Relaxed structures: Fm-3m SrSe(100) on F-43m GaSb(100)

2 cells of SrSe(100) on 2 of GaSb(100), with [010] along [001]; the film is strained by −2.3% and −2.3% in the plane and +0.9% along its normal. The learned potential PET-MAD placed the film on the substrate, for up to three pairs of terminations. DFT then relaxed up to 6 Å on each side of the interface, with the rest of the substrate held and the rest of the film rigid, and the same atoms of each slab alone.

The interface (16 Ga, 16 Sb, 12 Se and 12 Sr atoms), relaxed in r2SCAN+rVV10:
56
Lattice="4.3202 4.3202 0 -4.3202 4.3202 0 0 0 53.76" pbc="T T F"
Ga -4.312 4.32 6.545
Sb -1.821 4.32 6.661
Sb 1.836 4.323 6.665
Ga -2.161 2.16 8.27
Ga 2.159 2.159 8.268
Sb 0 2.151 9.842
Sb -0.001 6.491 9.841
Ga 0 0 11.36
Ga 0 4.32 11.36
Sb -2.16 4.32 12.888
Sb 2.16 4.32 12.888
Ga -2.16 2.16 14.415
Ga 2.16 2.16 14.415
Sb 0 2.16 15.943
Sb 0 6.48 15.943
Ga 0 0 17.47
Ga 0 4.32 17.47
Sb -2.16 4.32 18.998
Sb 2.16 4.32 18.998
Ga -2.16 2.16 20.525
Ga 2.16 2.16 20.525
Sb 0 2.16 22.052
Sb 0 6.48 22.052
Ga 0 0 23.58
Ga 0 4.32 23.58
Sb -2.152 4.319 25.087
Sb 2.151 4.32 25.111
Ga -2.108 2.18 26.629
Ga -2.108 6.459 26.628
Sb 0.025 1.855 28.199
Sb 0.024 6.779 28.2
Ga 0.348 4.317 28.904
Se 1.439 4.317 31.314
Sr -0.648 2.085 31.503
Sr -0.648 6.549 31.503
Se -2.724 4.317 31.606
Se -0.654 2.131 34.642
Sr -2.793 4.316 34.639
Sr 1.48 4.316 34.64
Se -0.654 6.501 34.642
Sr -0.654 2.155 37.779
Se -2.814 4.315 37.779
Se 1.507 4.315 37.779
Sr -0.653 6.476 37.779
Se -0.654 2.155 40.931
Sr -2.814 4.315 40.931
Sr 1.507 4.315 40.931
Se -0.653 6.476 40.931
Sr -0.65 2.159 44.085
Se -2.812 4.32 44.059
Se 1.508 4.32 44.059
Sr -0.65 6.48 44.085
Sr -2.811 4.32 47.145
Sr 1.509 4.32 47.145
Se -0.651 2.161 47.229
Se -0.651 6.481 47.229

The strained slab of Fm-3m SrSe(100) alone (12 Se and 12 Sr atoms), relaxed in r2SCAN+rVV10:
24
Lattice="4.3202 4.3202 0 -4.3202 4.3202 0 0 0 28.8" pbc="T T F"
Se -2.812 4.317 6.527
Se 1.508 4.317 6.527
Sr -0.652 2.156 6.611
Sr -0.652 6.477 6.611
Se -0.654 2.155 9.697
Sr -2.814 4.314 9.671
Sr 1.506 4.314 9.671
Se -0.654 6.475 9.697
Sr -0.654 2.152 12.823
Se -2.814 4.312 12.823
Se 1.506 4.312 12.823
Sr -0.654 6.472 12.823
Se -0.654 2.152 15.976
Sr -2.814 4.312 15.976
Sr 1.506 4.312 15.976
Se -0.654 6.472 15.976
Sr -0.651 2.156 19.129
Se -2.812 4.316 19.103
Se 1.508 4.316 19.103
Sr -0.651 6.476 19.129
Sr -2.812 4.317 22.189
Sr 1.509 4.317 22.189
Se -0.652 2.157 22.273
Se -0.652 6.478 22.273

The interface (16 Ga, 16 Sb, 12 Se and 12 Sr atoms), relaxed in r2SCAN+rVV10:
56
Lattice="4.3202 4.3202 0 -4.3202 4.3202 0 0 0 57.6" pbc="T T F"
Sb 2.071 4.321 6.89
Ga 2.164 2.728 8.875
Ga 2.168 5.904 8.878
Sb 0.003 2.159 10.299
Sb 0.004 6.491 10.295
Ga -0.023 4.326 11.839
Ga -4.298 4.324 11.85
Sb -2.16 4.32 13.379
Sb 2.16 4.32 13.379
Ga -2.16 2.16 14.907
Ga 2.16 2.16 14.907
Sb 0 2.16 16.434
Sb 0 6.48 16.434
Ga 0 0 17.962
Ga 0 4.32 17.962
Sb -2.16 4.32 19.489
Sb 2.16 4.32 19.489
Ga -2.16 2.16 21.016
Ga 2.16 2.16 21.016
Sb 0 2.16 22.544
Sb 0 6.48 22.544
Ga 0 0 24.071
Ga 0 4.32 24.071
Sb -2.16 4.32 25.599
Sb 2.16 4.32 25.599
Ga 2.159 2.173 27.127
Ga 2.159 6.468 27.133
Sb 0.003 2.168 28.678
Sb -0.006 6.487 28.677
Ga -3.703 4.328 30.093
Ga -0.627 4.329 30.09
Sb -2.164 4.29 32.157
Se 0.005 4.29 34.921
Sr 2.166 6.434 34.945
Sr -2.155 6.467 34.943
Se 0.006 8.61 34.921
Sr 0.002 4.292 38.061
Se 2.166 6.448 38.063
Se -2.154 6.455 38.062
Sr 0.01 8.612 38.061
Se 0.006 4.292 41.203
Sr -2.154 6.452 41.203
Sr 2.166 6.452 41.203
Se 0.006 8.612 41.203
Sr 0.006 4.292 44.355
Se -2.154 6.452 44.355
Se 2.166 6.452 44.355
Sr 0.006 8.612 44.355
Se 0.008 4.296 47.483
Sr -2.151 6.456 47.509
Sr 2.169 6.456 47.509
Se 0.008 8.617 47.483
Sr 0.008 4.297 50.569
Sr 0.008 8.617 50.569
Se -2.152 6.458 50.653
Se 2.168 6.458 50.653
